Relaxed structures from a DFT study of these cases:
- MoCl5 adsorbed on a full inhibitor layer of HCOOH (bound by HCOOH → CHO2* + ½ H2; 7.2 per nm²) on bare Mo(110)
- the reaction [CHO2]* + MoCl5 → Cl* + [CHO2]MoCl4* at a full inhibitor layer of HCOOH (bound by HCOOH → CHO2* + ½ H2; 7.2 per nm²) on bare Mo(110)
- the reaction MoCl5 → MoCl4* + Cl* at a full inhibitor layer of HCOOH (bound by HCOOH → CHO2* + ½ H2; 7.2 per nm²) on bare Mo(110)
- MoCl5 adsorbed on a full inhibitor layer of HCOOH (bound by HCOOH → CHO2* + ½ H2; 7.2 per nm²), less one molecule per cell, on bare Mo(110)
- the reaction MoCl5 → MoCl4* + Cl* at a full inhibitor layer of HCOOH (bound by HCOOH → CHO2* + ½ H2; 7.2 per nm²), less one molecule per cell, on bare Mo(110)

They can include metastable forms and reference structures, such as a clean host or a free molecule. Learned potentials proposed many of the starting structures, and made any amorphous part.

A slab (C10Cl5H10Mo89O20, net moment 2.4 μB), relaxed in r2SCAN+rVV10 with the first 44 atoms held:
134
Lattice="12.9631 0 0 -6.1003 11.8623 0 0 0 27.5" pbc="T T F"
Mo 6.482 0 6
Mo 9.15 0.539 6
Mo 11.819 1.078 6
Mo 1.525 1.618 6
Mo 4.194 2.157 6
Mo 6.863 2.696 6
Mo 9.532 3.235 6
Mo -0.762 3.774 6
Mo 1.906 4.314 6
Mo 4.575 4.853 6
Mo 7.244 5.392 6
Mo -3.05 5.931 6
Mo -0.381 6.47 6
Mo 2.288 7.01 6
Mo 4.957 7.549 6
Mo 7.625 8.088 6
Mo -2.669 8.627 6
Mo 0 9.166 6
Mo 2.669 9.706 6
Mo 5.338 10.245 6
Mo -4.957 10.784 6
Mo -2.288 11.323 6
Mo 0 0 8.223
Mo 2.669 0.539 8.223
Mo 5.338 1.078 8.223
Mo 8.007 1.618 8.223
Mo 10.676 2.157 8.223
Mo 0.381 2.696 8.223
Mo 3.05 3.235 8.223
Mo 5.719 3.774 8.223
Mo 8.388 4.314 8.223
Mo -1.906 4.853 8.223
Mo 0.763 5.392 8.223
Mo 3.431 5.931 8.223
Mo 6.1 6.47 8.223
Mo 8.769 7.01 8.223
Mo -1.525 7.549 8.223
Mo 1.144 8.088 8.223
Mo 3.813 8.627 8.223
Mo 6.482 9.166 8.223
Mo -3.813 9.706 8.223
Mo -1.144 10.245 8.223
Mo 1.525 10.784 8.223
Mo 4.194 11.323 8.223
Mo 11.82 1.08 10.433
Mo 1.528 1.629 10.442
Mo 4.202 2.154 10.445
Mo 6.857 2.701 10.445
Mo 1.905 4.304 10.45
Mo 4.576 4.863 10.449
Mo -0.376 6.466 10.447
Mo 2.28 7.013 10.448
Mo 4.954 7.538 10.443
Mo 7.624 8.087 10.434
Mo -0.005 9.17 10.448
Mo 2.677 9.7 10.441
Mo -2.295 11.327 10.439
Mo 0.388 11.858 10.446
Mo 9.149 0.546 10.452
Mo 9.538 3.235 10.451
Mo -0.771 3.773 10.453
Mo 7.252 5.394 10.453
Mo 9.907 5.932 10.451
Mo -2.666 8.619 10.451
Mo 5.338 10.236 10.461
Mo -4.957 10.793 10.46
Mo 0.009 0.005 12.597
Mo 2.683 0.515 12.64
Mo 5.287 1.079 12.619
Mo 8.034 1.643 12.63
Mo 0.389 2.648 12.636
Mo 3.03 3.243 12.622
Mo 5.722 3.766 12.629
Mo 8.347 4.312 12.638
Mo -1.864 4.854 12.64
Mo 0.759 5.402 12.632
Mo 3.452 5.922 12.622
Mo 6.092 6.518 12.638
Mo -1.552 7.524 12.633
Mo 1.195 8.088 12.624
Mo 3.799 8.649 12.639
Mo 6.472 9.162 12.598
Mo -3.797 9.678 12.604
Mo -1.091 10.227 12.63
Mo 1.472 10.804 12.633
Mo 4.177 11.349 12.608
Mo 10.671 2.155 12.658
Mo 8.773 7.01 12.659
O 2.564 0.228 14.712
O 5.247 1.32 14.694
O 7.979 1.413 14.705
O 10.775 2.406 14.717
O 0.614 2.758 14.712
O 2.804 3.137 14.699
O 5.578 3.523 14.693
O -1.853 4.611 14.724
O 8.339 4.55 14.722
O 0.904 5.646 14.703
O 3.676 6.015 14.707
O 5.866 6.405 14.721
O 8.673 6.755 14.718
O -1.5 7.762 14.711
O 1.241 7.851 14.715
O 3.914 8.926 14.719
O -3.589 9.863 14.677
O -1.018 9.941 14.697
Cl 6.667 10.518 14.68
O 1.387 11.099 14.703
O 3.956 11.155 14.69
C 7.717 0.327 15.288
C 5.384 2.426 15.283
C 1.711 2.961 15.299
C 10.971 3.501 15.305
C 8.483 5.658 15.305
C 4.769 6.195 15.303
C 1.109 6.739 15.293
C -1.255 8.856 15.287
C 3.909 10.051 15.29
C -3.545 10.966 15.284
H 7.68 0.335 16.382
H 5.338 2.434 16.375
H 1.716 2.982 16.391
H 11.018 3.486 16.399
H 8.446 5.668 16.399
H 4.766 6.167 16.398
H 1.172 6.72 16.386
H -1.245 8.865 16.383
H 3.858 10.063 16.384
H -3.512 10.954 16.376
Cl -1.173 11.812 17.889
Cl 1.354 0.838 18.243
Cl 3.668 3.454 18.396
Mo 3.449 1.262 19.016
Cl 3.843 0.684 21.17

A slab (C10H10Mo88O20), relaxed in r2SCAN+rVV10 with the first 44 atoms held:
128
Lattice="12.9631 0 0 -6.1003 11.8623 0 0 0 25" pbc="T T F"
Mo 6.482 0 6
Mo 9.15 0.539 6
Mo 11.819 1.078 6
Mo 1.525 1.618 6
Mo 4.194 2.157 6
Mo 6.863 2.696 6
Mo 9.532 3.235 6
Mo -0.762 3.774 6
Mo 1.906 4.314 6
Mo 4.575 4.853 6
Mo 7.244 5.392 6
Mo -3.05 5.931 6
Mo -0.381 6.47 6
Mo 2.288 7.01 6
Mo 4.957 7.549 6
Mo 7.625 8.088 6
Mo -2.669 8.627 6
Mo 0 9.166 6
Mo 2.669 9.706 6
Mo 5.338 10.245 6
Mo -4.957 10.784 6
Mo -2.288 11.323 6
Mo 0 0 8.223
Mo 2.669 0.539 8.223
Mo 5.338 1.078 8.223
Mo 8.007 1.618 8.223
Mo 10.676 2.157 8.223
Mo 0.381 2.696 8.223
Mo 3.05 3.235 8.223
Mo 5.719 3.774 8.223
Mo 8.388 4.314 8.223
Mo -1.906 4.853 8.223
Mo 0.763 5.392 8.223
Mo 3.431 5.931 8.223
Mo 6.1 6.47 8.223
Mo 8.769 7.01 8.223
Mo -1.525 7.549 8.223
Mo 1.144 8.088 8.223
Mo 3.813 8.627 8.223
Mo 6.482 9.166 8.223
Mo -3.813 9.706 8.223
Mo -1.144 10.245 8.223
Mo 1.525 10.784 8.223
Mo 4.194 11.323 8.223
Mo 11.83 1.077 10.439
Mo 1.544 1.641 10.441
Mo 1.906 4.311 10.449
Mo 4.576 4.855 10.449
Mo 4.938 7.525 10.441
Mo 7.615 8.09 10.439
Mo 5.33 10.229 10.444
Mo -4.948 10.8 10.444
Mo 9.15 0.542 10.456
Mo 4.203 2.152 10.453
Mo 6.859 2.69 10.452
Mo 9.541 3.228 10.454
Mo -0.77 3.783 10.452
Mo 7.251 5.384 10.452
Mo 9.904 5.938 10.454
Mo -0.377 6.476 10.452
Mo 2.279 7.015 10.453
Mo -2.668 8.625 10.456
Mo -0.004 9.174 10.457
Mo 2.672 9.704 10.455
Mo -2.291 11.324 10.455
Mo 0.386 11.855 10.457
Mo -0.009 0.02 12.514
Mo 6.491 9.147 12.514
Mo 2.666 0.523 12.642
Mo 5.284 1.068 12.641
Mo 8.047 1.61 12.638
Mo 0.4 2.686 12.622
Mo 3.026 3.249 12.628
Mo 5.729 3.743 12.637
Mo 8.348 4.308 12.633
Mo -1.867 4.858 12.634
Mo 0.753 5.423 12.637
Mo 3.455 5.918 12.628
Mo 6.082 6.48 12.623
Mo -1.565 7.556 12.638
Mo 1.197 8.099 12.641
Mo 3.815 8.644 12.642
Mo -3.886 9.705 12.618
Mo 4.267 11.324 12.618
Mo 10.677 2.158 12.659
Mo 8.768 7.008 12.659
Mo -1.121 10.244 12.653
Mo 1.502 10.784 12.653
O 2.299 0.236 14.722
O 5.252 1.293 14.739
O 8.033 1.375 14.731
O 10.777 2.417 14.724
O 0.604 2.766 14.721
O 2.802 3.137 14.722
O 5.596 3.5 14.718
O 8.339 4.539 14.727
O -1.858 4.627 14.727
O 0.885 5.666 14.718
O 3.68 6.029 14.722
O 5.877 6.402 14.722
O 8.667 6.748 14.725
O -1.552 7.792 14.731
O 1.229 7.873 14.739
O 4.179 8.931 14.722
O -4.044 9.877 14.74
O -1.212 10 14.74
O 1.594 11.028 14.74
O 4.426 11.153 14.741
C 7.871 0.272 15.314
C 5.396 2.407 15.308
C 1.702 2.956 15.304
C 10.963 3.517 15.305
C 8.482 5.648 15.305
C 4.779 6.211 15.305
C 1.084 6.759 15.308
C -1.389 8.894 15.314
C 4.351 10.033 15.309
C -3.972 10.996 15.308
H 7.888 0.273 16.411
H 5.35 2.427 16.403
H 1.701 2.961 16.401
H 10.996 3.509 16.401
H 8.448 5.656 16.401
H 4.78 6.205 16.401
H 1.13 6.739 16.403
H -1.404 8.893 16.411
H 4.467 10.01 16.4
H -4.089 11.02 16.4
